Relaxed structures from a DFT study of As on Ge's site at the 30° Shockley partial in Ge (Fd-3m)

They can include metastable forms and reference structures, such as a clean host or a free molecule. Learned potentials proposed many of the starting structures, and made any amorphous part.

The defect in the dipole's cell (AsGe575, charge +1), relaxed in r2SCAN:
576
Lattice="21.4749 -19.7064 0.976 20.3655 19.7064 -0.8394 0 0 16.0607" pbc="T T T"
Ge 12.515 9.421 -0.337
Ge 28.771 10.252 -0.282
Ge 17.224 6.145 -0.163
Ge 26.491 6.963 -0.189
Ge 26.472 9.413 -0.199
Ge 14.853 10.236 -0.216
Ge 14.881 12.707 -0.191
Ge 21.939 2.86 -0.053
Ge 17.278 3.687 -0.094
Ge 24.241 3.687 -0.079
Ge 24.186 6.14 -0.136
Ge 19.546 6.959 -0.134
Ge 19.526 9.417 -0.149
Ge 21.846 10.234 -0.145
Ge 21.853 12.692 -0.115
Ge 17.221 13.516 -0.125
Ge 24.169 13.512 -0.143
Ge 24.205 15.969 -0.076
Ge 17.281 15.977 -0.045
Ge 19.62 16.807 -0.023
Ge 19.744 -0.417 0.086
Ge 15.199 0.404 0.073
Ge 22.043 0.405 0.064
Ge 12.934 -0.43 0.153
Ge 12.97 -2.901 0.286
Ge 26.889 -2.866 0.271
Ge 29.329 -6.949 0.427
Ge 10.748 -6.303 0.459
Ge 31.664 -6.095 0.528
Ge 10.741 -3.896 0.458
Ge 31.677 -3.598 0.478
Ge 8.411 -7.023 0.583
Ge 6.141 -2.897 0.701
Ge 34.045 -2.835 0.885
Ge 6.201 -0.412 0.877
Ge 3.945 0.427 0.975
Ge 41.286 -0.426 1.106
Ge 39 0.419 1.168
Ge 4.233 2.885 1.202
Ge 6.602 3.686 1.282
Ge 34.257 -0.39 1.361
Ge 6.648 6.154 1.368
Ge 34.563 3.776 1.502
Ge 34.587 6.214 1.542
Ge 8.997 6.939 1.579
Ge 11.347 10.267 1.641
Ge 32.264 2.995 1.73
Ge 13.712 6.136 1.747
Ge 29.959 7.005 1.67
Ge 29.947 9.446 1.691
Ge 9.598 -0.655 1.793
Ge 11.434 2.809 1.753
Ge 13.754 3.67 1.832
Ge 27.665 6.157 1.805
Ge 16.04 6.959 1.828
Ge 16.029 9.424 1.806
Ge 25.314 10.227 1.819
Ge 25.314 12.676 1.844
Ge 18.457 2.862 1.938
Ge 25.414 2.866 1.928
Ge 20.769 3.681 1.943
Ge 27.704 3.705 1.868
Ge 20.712 6.137 1.883
Ge 23.025 6.955 1.873
Ge 23.002 9.409 1.859
Ge 18.359 10.237 1.855
Ge 18.376 12.698 1.886
Ge 20.702 13.517 1.902
Ge 30.094 -0.396 2.032
Ge 25.552 0.412 2.021
Ge 20.753 15.975 1.977
Ge 23.075 16.805 1.956
Ge 16.287 -0.42 2.134
Ge 23.252 -0.419 2.06
Ge 11.748 0.382 2.133
Ge 18.587 0.408 2.092
Ge 18.767 -16.815 2.195
Ge 21.09 -15.985 2.171
Ge 21.14 -13.526 2.247
Ge 21.067 -3.69 2.209
Ge 16.421 -2.876 2.225
Ge 23.38 -2.872 2.214
Ge 16.53 -12.683 2.307
Ge 23.466 -12.708 2.263
Ge 16.527 -10.234 2.332
Ge 23.481 -10.247 2.295
Ge 18.839 -9.417 2.292
Ge 25.811 -9.434 2.344
Ge 18.814 -6.963 2.279
Ge 25.797 -6.97 2.323
Ge 14.174 -6.165 2.346
Ge 21.127 -6.146 2.268
Ge 14.129 -3.711 2.291
Ge 28.083 -3.684 2.322
Ge 28.126 -6.15 2.405
Ge 9.581 -3.011 2.432
Ge 30.402 -2.825 2.403
Ge 32.241 0.641 2.37
Ge 30.493 -10.281 2.51
Ge 11.897 -9.46 2.455
Ge 11.883 -7.021 2.478
Ge 32.844 -6.952 2.573
Ge 7.256 -6.22 2.611
Ge 7.277 -3.781 2.654
Ge 35.193 -6.167 2.783
Ge 7.576 0.373 2.801
Ge 35.243 -3.7 2.873
Ge 37.61 -2.897 2.948
Ge 2.827 -0.428 2.975
Ge 0.541 0.416 3.035
Ge 37.894 -0.439 3.173
Ge 35.641 0.403 3.276
Ge 7.8 2.822 3.271
Ge 35.703 2.888 3.45
Ge 10.176 6.079 3.624
Ge 33.431 7.016 3.568
Ge 10.171 3.582 3.685
Ge 31.096 3.888 3.696
Ge 31.095 6.294 3.691
Ge 12.511 6.937 3.726
Ge 12.516 9.422 3.679
Ge 28.79 10.233 3.731
Ge 26.504 6.969 3.822
Ge 26.479 9.419 3.815
Ge 14.852 10.239 3.802
Ge 14.875 12.711 3.83
Ge 14.949 2.854 3.884
Ge 28.869 2.891 3.868
Ge 17.271 3.679 3.924
Ge 24.251 3.684 3.933
Ge 17.217 6.14 3.854
Ge 24.199 6.14 3.877
Ge 19.54 6.956 3.882
Ge 19.525 9.415 3.865
Ge 21.845 10.234 3.869
Ge 21.86 12.693 3.897
Ge 17.215 13.517 3.898
Ge 24.179 13.513 3.869
Ge 24.225 15.972 3.933
Ge 28.9 0.422 4.004
Ge 21.949 2.862 3.961
Ge 17.27 15.978 3.981
Ge 19.607 16.807 4.001
Ge 19.795 -0.414 4.089
Ge 26.638 -0.417 4.081
Ge 15.074 0.401 4.121
Ge 22.095 0.408 4.066
Ge 22.22 -16.818 4.171
Ge 17.638 -15.976 4.226
Ge 24.56 -15.988 4.195
Ge 17.595 -3.694 4.232
Ge 24.558 -3.698 4.246
Ge 19.897 -2.869 4.205
Ge 12.766 -0.456 4.231
Ge 17.675 -13.52 4.293
Ge 24.62 -13.527 4.274
Ge 19.99 -12.7 4.265
Ge 26.96 -12.717 4.341
Ge 19.995 -10.242 4.296
Ge 15.369 -9.419 4.349
Ge 22.315 -9.426 4.3
Ge 15.347 -6.97 4.341
Ge 22.292 -6.968 4.285
Ge 24.614 -6.156 4.314
Ge 17.652 -6.148 4.287
Ge 12.971 -2.903 4.308
Ge 26.872 -2.865 4.287
Ge 13.07 -10.26 4.432
Ge 26.985 -10.247 4.366
Ge 29.334 -6.952 4.439
Ge 29.325 -9.435 4.488
Ge 10.701 -6.174 4.483
Ge 31.672 -6.098 4.538
Ge 10.683 -3.711 4.49
Ge 31.687 -3.605 4.476
Ge 8.409 -7.025 4.599
Ge 6.185 -2.928 4.707
Ge 6.397 -0.461 4.822
Ge 34.076 -2.858 4.876
Ge 4.095 0.406 4.939
Ge 32.312 0.637 4.933
Ge 41.228 -0.428 5.171
Ge 38.944 0.417 5.244
Ge 4.255 2.875 5.206
Ge 34.448 -0.425 5.254
Ge 6.616 3.677 5.277
Ge 6.657 6.147 5.372
Ge 34.587 3.783 5.475
Ge 34.596 6.218 5.547
Ge 32.295 2.99 5.598
Ge 9.002 6.937 5.59
Ge 29.952 7.018 5.737
Ge 29.945 9.455 5.738
Ge 11.346 10.268 5.656
Ge 11.403 2.792 5.783
Ge 13.701 6.123 5.766
Ge 27.66 6.16 5.828
Ge 16.033 6.95 5.844
Ge 16.027 9.416 5.82
Ge 25.312 10.224 5.834
Ge 30.267 -0.37 5.926
Ge 13.736 3.652 5.852
Ge 27.701 3.707 5.869
Ge 20.715 6.138 5.895
Ge 23.027 6.955 5.882
Ge 23.002 9.408 5.872
Ge 18.358 10.23 5.869
Ge 18.381 12.692 5.898
Ge 25.308 12.673 5.865
Ge 20.707 13.515 5.914
Ge 18.462 2.863 5.95
Ge 25.411 2.867 5.951
Ge 20.772 3.682 5.955
Ge 20.762 15.974 5.985
Ge 23.087 16.806 5.963
Ge 16.325 -0.421 6.099
Ge 23.225 -0.42 6.111
Ge 18.615 0.409 6.073
Ge 25.515 0.412 6.085
Ge 18.757 -16.816 6.216
Ge 21.082 -15.983 6.194
Ge 21.064 -3.691 6.227
Ge 16.427 -2.876 6.231
Ge 23.375 -2.873 6.232
Ge 21.136 -13.524 6.266
Ge 16.536 -12.679 6.314
Ge 23.462 -12.702 6.282
Ge 16.529 -10.23 6.346
Ge 23.482 -10.241 6.311
Ge 18.84 -9.416 6.309
Ge 18.812 -6.962 6.299
Ge 25.805 -6.962 6.337
Ge 21.124 -6.147 6.286
Ge 14.135 -3.713 6.312
Ge 28.1 -3.666 6.329
Ge 11.573 0.356 6.255
Ge 11.898 -9.461 6.442
Ge 25.813 -9.428 6.361
Ge 11.887 -7.025 6.442
Ge 14.18 -6.166 6.354
Ge 28.137 -6.138 6.414
Ge 30.432 -2.805 6.397
Ge 30.494 -10.283 6.524
Ge 32.838 -6.952 6.591
Ge 7.249 -6.227 6.631
Ge 9.549 -3.001 6.581
Ge 7.255 -3.789 6.702
Ge 35.183 -6.162 6.808
Ge 35.228 -3.692 6.901
Ge 2.898 -0.426 6.935
Ge 7.39 0.411 6.925
Ge 37.588 -2.888 6.974
Ge 0.612 0.416 7.008
Ge 37.748 -0.42 7.238
Ge 9.528 -0.649 7.256
Ge 35.45 0.455 7.346
Ge 7.764 2.844 7.305
Ge 35.662 2.92 7.467
Ge 10.167 6.083 7.643
Ge 33.435 7.018 7.577
Ge 10.153 3.589 7.707
Ge 31.15 3.706 7.681
Ge 31.143 6.169 7.696
Ge 12.505 6.937 7.742
Ge 12.515 9.421 7.693
Ge 28.772 10.252 7.749
Ge 26.491 6.964 7.839
Ge 26.472 9.413 7.831
Ge 14.854 10.234 7.816
Ge 14.882 12.705 7.84
Ge 29.073 0.45 7.945
Ge 14.964 2.853 7.896
Ge 28.865 2.896 7.874
Ge 17.278 3.687 7.936
Ge 24.241 3.687 7.949
Ge 17.224 6.145 7.868
Ge 24.186 6.141 7.894
Ge 19.546 6.958 7.896
Ge 19.526 9.416 7.881
Ge 21.846 10.233 7.884
Ge 21.854 12.691 7.915
Ge 17.222 13.515 7.906
Ge 24.169 13.512 7.887
Ge 21.94 2.86 7.977
Ge 17.283 15.976 7.984
Ge 24.205 15.969 7.954
Ge 19.622 16.807 8.009
Ge 19.746 -0.417 8.118
Ge 26.765 -0.415 8.063
Ge 15.199 0.405 8.102
Ge 22.044 0.405 8.094
Ge 22.237 -16.818 8.178
Ge 17.621 -15.979 8.245
Ge 24.575 -15.99 8.199
Ge 17.586 -3.692 8.25
Ge 19.888 -2.871 8.222
Ge 12.934 -0.43 8.183
Ge 17.665 -13.52 8.309
Ge 24.627 -13.529 8.282
Ge 19.984 -12.701 8.282
Ge 19.996 -10.242 8.311
Ge 22.316 -9.424 8.316
Ge 22.298 -6.965 8.3
Ge 24.621 -6.15 8.327
Ge 17.641 -6.147 8.305
Ge 24.564 -3.691 8.258
Ge 12.97 -2.901 8.316
Ge 26.887 -2.867 8.296
Ge 26.968 -12.724 8.35
Ge 26.987 -10.252 8.379
Ge 13.053 -10.242 8.447
Ge 15.364 -9.425 8.365
Ge 15.335 -6.975 8.359
Ge 29.325 -9.436 8.502
Ge 29.327 -6.952 8.454
Ge 10.748 -6.302 8.489
Ge 10.741 -3.896 8.489
Ge 31.666 -3.6 8.49
Ge 8.411 -7.023 8.614
Ge 31.663 -6.097 8.556
Ge 6.142 -2.898 8.731
Ge 34.038 -2.847 8.907
Ge 6.202 -0.412 8.908
Ge 3.946 0.427 9.006
Ge 41.294 -0.427 9.143
Ge 39.009 0.418 9.202
Ge 4.233 2.885 9.233
Ge 6.603 3.686 9.312
Ge 34.282 -0.4 9.37
Ge 6.648 6.154 9.399
Ge 34.575 3.781 9.518
Ge 34.59 6.219 9.566
Ge 8.997 6.938 9.61
Ge 32.267 3.027 9.743
Ge 29.957 7.01 9.701
Ge 29.945 9.45 9.726
Ge 11.347 10.265 9.671
Ge 9.599 -0.654 9.823
Ge 11.434 2.809 9.783
Ge 13.712 6.136 9.777
Ge 27.664 6.161 9.835
Ge 16.03 9.422 9.837
Ge 25.313 10.227 9.849
Ge 13.754 3.67 9.862
Ge 27.701 3.708 9.884
Ge 20.712 6.137 9.914
Ge 16.04 6.958 9.858
Ge 23.024 6.956 9.902
Ge 23.002 9.41 9.889
Ge 18.359 10.236 9.885
Ge 18.377 12.697 9.917
Ge 25.314 12.677 9.875
Ge 20.703 13.516 9.933
Ge 25.551 0.412 10.047
Ge 18.456 2.862 9.968
Ge 25.412 2.867 9.957
Ge 20.768 3.681 9.973
Ge 20.754 15.975 10.008
Ge 23.076 16.805 9.987
Ge 23.251 -0.419 10.092
Ge 30.077 -0.411 10.051
Ge 18.585 0.408 10.122
Ge 18.77 -16.816 10.22
Ge 21.092 -15.985 10.201
Ge 21.067 -3.69 10.239
Ge 23.379 -2.872 10.243
Ge 16.286 -0.42 10.164
Ge 11.748 0.382 10.163
Ge 21.141 -13.526 10.277
Ge 16.533 -12.682 10.334
Ge 23.467 -12.708 10.294
Ge 23.481 -10.247 10.326
Ge 18.84 -9.417 10.322
Ge 18.814 -6.963 10.309
Ge 21.127 -6.146 10.298
Ge 14.128 -3.71 10.322
Ge 28.078 -3.686 10.348
Ge 16.421 -2.875 10.255
Ge 32.232 0.649 10.298
Ge 16.528 -10.232 10.361
Ge 25.811 -9.434 10.374
Ge 25.797 -6.97 10.353
Ge 14.173 -6.164 10.376
Ge 28.126 -6.152 10.434
Ge 30.402 -2.836 10.425
Ge 30.493 -10.281 10.54
Ge 11.897 -9.458 10.486
Ge 11.883 -7.02 10.51
Ge 9.582 -3.011 10.463
Ge 32.844 -6.954 10.599
Ge 7.256 -6.219 10.641
Ge 7.277 -3.78 10.685
Ge 35.192 -6.168 10.814
Ge 7.577 0.373 10.831
Ge 35.24 -3.698 10.899
Ge 37.609 -2.899 10.977
Ge 2.83 -0.428 11.008
Ge 0.546 0.416 11.069
Ge 37.894 -0.441 11.205
Ge 35.638 0.415 11.293
Ge 7.801 2.822 11.301
Ge 35.71 2.896 11.468
Ge 33.433 7.015 11.594
Ge 10.172 3.582 11.716
Ge 31.085 3.885 11.71
Ge 10.176 6.079 11.654
Ge 31.096 6.297 11.723
Ge 12.516 9.421 11.709
Ge 12.511 6.936 11.756
Ge 26.478 9.42 11.846
Ge 14.852 10.239 11.833
Ge 28.788 10.236 11.764
Ge 14.948 2.853 11.914
Ge 28.855 2.904 11.894
Ge 17.217 6.139 11.884
Ge 24.197 6.141 11.907
Ge 19.54 6.956 11.912
Ge 26.502 6.97 11.852
Ge 19.525 9.415 11.895
Ge 21.845 10.234 11.899
Ge 14.875 12.711 11.861
Ge 21.86 12.693 11.928
Ge 17.215 13.516 11.928
Ge 24.179 13.513 11.9
Ge 28.892 0.437 12.01
Ge 21.947 2.862 11.99
Ge 17.27 3.679 11.954
Ge 24.248 3.685 11.962
Ge 17.269 15.978 12.011
Ge 24.226 15.972 11.964
Ge 19.606 16.806 12.031
Ge 19.793 -0.414 12.119
Ge 26.632 -0.42 12.113
Ge 22.091 0.408 12.096
Ge 22.222 -16.818 12.201
Ge 24.562 -15.988 12.225
Ge 19.896 -2.869 12.235
Ge 15.073 0.401 12.152
Ge 17.648 -15.975 12.254
Ge 17.675 -13.519 12.322
Ge 24.621 -13.526 12.305
Ge 19.991 -12.7 12.295
Ge 19.995 -10.241 12.326
Ge 22.315 -9.426 12.33
Ge 22.292 -6.968 12.316
Ge 24.615 -6.155 12.344
Ge 17.651 -6.149 12.318
Ge 17.593 -3.695 12.263
Ge 24.556 -3.698 12.276
Ge 12.971 -2.903 12.339
Ge 26.872 -2.866 12.315
Ge 12.766 -0.456 12.262
Ge 26.961 -12.716 12.372
Ge 26.986 -10.246 12.396
Ge 15.369 -9.42 12.379
Ge 15.346 -6.97 12.372
Ge 13.07 -10.26 12.462
Ge 29.326 -9.436 12.519
Ge 29.333 -6.952 12.469
Ge 10.7 -6.173 12.514
Ge 10.683 -3.71 12.521
Ge 31.681 -3.614 12.497
Ge 8.408 -7.022 12.631
Ge 31.674 -6.108 12.569
Ge 6.185 -2.927 12.738
Ge 34.061 -2.866 12.905
Ge 6.4 -0.46 12.854
As 32.297 0.642 12.919
Ge 4.098 0.406 12.97
Ge 41.226 -0.428 13.201
Ge 4.256 2.875 13.236
Ge 34.463 -0.424 13.281
Ge 38.94 0.418 13.276
Ge 6.617 3.677 13.307
Ge 6.658 6.148 13.403
Ge 34.608 3.772 13.505
Ge 32.295 3.023 13.623
Ge 34.589 6.215 13.578
Ge 9.003 6.937 13.62
Ge 11.346 10.267 13.687
Ge 11.403 2.791 13.813
Ge 13.701 6.123 13.797
Ge 29.951 7.016 13.769
Ge 29.944 9.454 13.767
Ge 30.209 -0.382 13.949
Ge 13.736 3.652 13.883
Ge 27.695 3.709 13.904
Ge 20.714 6.138 13.926
Ge 27.658 6.162 13.858
Ge 16.033 6.95 13.875
Ge 23.026 6.955 13.913
Ge 16.027 9.416 13.851
Ge 23.001 9.409 13.902
Ge 18.358 10.23 13.899
Ge 25.312 10.224 13.865
Ge 18.381 12.692 13.929
Ge 25.308 12.673 13.896
Ge 20.707 13.515 13.944
Ge 18.461 2.863 13.981
Ge 25.406 2.868 13.981
Ge 20.772 3.682 13.986
Ge 20.762 15.974 14.015
Ge 23.087 16.806 13.992
Ge 16.324 -0.421 14.129
Ge 23.221 -0.42 14.14
Ge 18.613 0.409 14.104
Ge 25.511 0.413 14.116
Ge 18.758 -16.815 14.248
Ge 21.084 -15.982 14.225
Ge 21.136 -13.523 14.297
Ge 16.534 -12.686 14.345
Ge 23.464 -12.701 14.312
Ge 23.483 -10.238 14.342
Ge 18.838 -9.419 14.339
Ge 18.81 -6.965 14.329
Ge 21.123 -6.148 14.317
Ge 14.134 -3.714 14.343
Ge 21.062 -3.692 14.257
Ge 16.426 -2.877 14.262
Ge 23.373 -2.874 14.263
Ge 11.573 0.356 14.286
Ge 16.526 -10.235 14.377
Ge 25.816 -9.424 14.391
Ge 25.808 -6.956 14.368
Ge 14.179 -6.167 14.384
Ge 28.144 -6.132 14.445
Ge 28.1 -3.654 14.36
Ge 30.454 -2.817 14.434
Ge 11.897 -9.463 14.473
Ge 11.887 -7.026 14.472
Ge 30.494 -10.283 14.555
Ge 32.839 -6.952 14.624
Ge 9.549 -3 14.612
Ge 7.248 -6.225 14.663
Ge 7.254 -3.788 14.734
Ge 35.182 -6.159 14.836
Ge 35.225 -3.686 14.936
Ge 37.586 -2.887 15.003
Ge 2.898 -0.426 14.964
Ge 0.612 0.417 15.037
Ge 7.391 0.411 14.956
Ge 9.528 -0.648 15.287
Ge 37.729 -0.417 15.261
Ge 7.764 2.844 15.335
Ge 35.424 0.464 15.405
Ge 35.662 2.925 15.514
Ge 33.436 7.013 15.612
Ge 10.153 3.589 15.738
Ge 31.149 3.686 15.74
Ge 10.167 6.083 15.674
Ge 31.145 6.158 15.721
Ge 12.505 6.937 15.773
Ge 14.964 2.853 15.926
Ge 28.856 2.898 15.909
Ge 29.07 0.456 16.006
Ge 26.76 -0.416 16.09
Ge 22.237 -16.817 16.209
Ge 24.575 -15.99 16.229
Ge 17.623 -15.979 16.277
Ge 17.664 -13.52 16.342
Ge 24.627 -13.528 16.313
Ge 19.984 -12.701 16.313
Ge 19.995 -10.243 16.342
Ge 22.316 -9.424 16.346
Ge 22.298 -6.965 16.33
Ge 17.64 -6.149 16.335
Ge 17.585 -3.693 16.28
Ge 24.565 -3.69 16.288
Ge 19.888 -2.871 16.252
Ge 26.968 -12.724 16.381
Ge 26.988 -10.251 16.41
Ge 15.363 -9.428 16.396
Ge 15.334 -6.977 16.389
Ge 24.622 -6.15 16.358
Ge 13.052 -10.245 16.477
Ge 29.325 -9.435 16.532
